Relaxed surfaces of Mg4Ta2O9 (P-3c1)

Miller indices refer to the conventional cell with roughly a = 5.2 Å, c = 14.0 Å. A slab's termination, or an adsorbate's site, needn't be the most stable one. Unless it was free, the lattice is the bulk crystal's, which may come from another functional.

A (0001) slab with CO added as an adsorbate (CMg8O19Ta4), relaxed in r2SCAN with the first 21 atoms held:
32
Lattice="5.1557 0 0 -2.5778 4.4649 0 0 0 28.4738" pbc="T T F"
Mg 0 2.977 6.83
O 1.676 0.123 7.153
O 4.211 1.39 7.153
O 1.846 2.952 7.153
Ta 0 0 7.986
Mg 2.578 1.488 8.496
O 0.749 1.307 9.471
O -1.82 3.163 9.471
O 1.071 4.46 9.471
Mg 0 2.977 10.356
Ta 0 0 10.972
O -0.738 1.544 11.801
O 1.61 3.054 11.801
O -0.872 4.332 11.801
Mg 2.578 1.488 12.74
Mg 0 2.977 13.233
O 3.45 0.133 14.173
O 0.968 1.411 14.173
O 3.316 2.921 14.173
Ta 0 0 15.002
Mg 2.578 1.488 15.618
O 1.501 0.007 16.503
O -0.753 1.305 16.504
O 1.821 3.161 16.497
Mg -0.003 2.979 17.475
Ta 5.145 0.006 17.982
O -1.644 3.063 18.798
O 0.892 4.337 18.819
O 0.723 1.5 18.857
Mg 2.571 1.479 19.247
C 3.662 2.065 21.261
O -0.764 2.554 21.963

A (0001) slab with CO added as an adsorbate (CMg8O19Ta4), relaxed in r2SCAN with the first 21 atoms held:
32
Lattice="5.1557 0 0 -2.5778 4.4649 0 0 0 28.4738" pbc="T T F"
Mg 0 2.977 6.83
O 1.676 0.123 7.153
O 4.211 1.39 7.153
O 1.846 2.952 7.153
Ta 0 0 7.986
Mg 2.578 1.488 8.496
O 0.749 1.307 9.471
O -1.82 3.163 9.471
O 1.071 4.46 9.471
Mg 0 2.977 10.356
Ta 0 0 10.972
O -0.738 1.544 11.801
O 1.61 3.054 11.801
O -0.872 4.332 11.801
Mg 2.578 1.488 12.74
Mg 0 2.977 13.233
O 3.45 0.133 14.173
O 0.968 1.411 14.173
O 3.316 2.921 14.173
Ta 0 0 15.002
Mg 2.578 1.488 15.618
O 1.502 0.003 16.503
O -0.752 1.302 16.504
O 1.819 3.16 16.497
Mg -0.005 2.974 17.479
Ta 2.57 4.458 17.98
O -1.649 3.055 18.799
O 0.896 4.338 18.822
O 0.734 1.492 18.858
Mg 2.581 1.479 19.262
O 3.865 1.591 21.303
C -0.179 1.727 21.478

A (0001) slab with H2O added as an adsorbate (H2Mg8O19Ta4), relaxed in r2SCAN with the first 21 atoms held:
33
Lattice="5.1557 0 0 -2.5778 4.4649 0 0 0 28.4738" pbc="T T F"
Mg 0 2.977 6.83
O 1.676 0.123 7.153
O 4.211 1.39 7.153
O 1.846 2.952 7.153
Ta 0 0 7.986
Mg 2.578 1.488 8.496
O 0.749 1.307 9.471
O -1.82 3.163 9.471
O 1.071 4.46 9.471
Mg 0 2.977 10.356
Ta 0 0 10.972
O -0.738 1.544 11.801
O 1.61 3.054 11.801
O -0.872 4.332 11.801
Mg 2.578 1.488 12.74
Mg 0 2.977 13.233
O 3.45 0.133 14.173
O 0.968 1.411 14.173
O 3.316 2.921 14.173
Ta 0 0 15.002
Mg 2.578 1.488 15.618
O 4.397 1.284 16.512
O 1.825 3.173 16.508
O -1.056 4.45 16.478
Mg 0.015 2.962 17.452
Ta -2.546 4.459 17.981
O 0.821 1.51 18.731
O -1.576 3.066 18.777
O 0.995 4.348 19
Mg 2.617 1.518 19.372
H 1.357 3.196 20.391
O 1.857 2.608 21.019
H 2.517 3.194 21.402
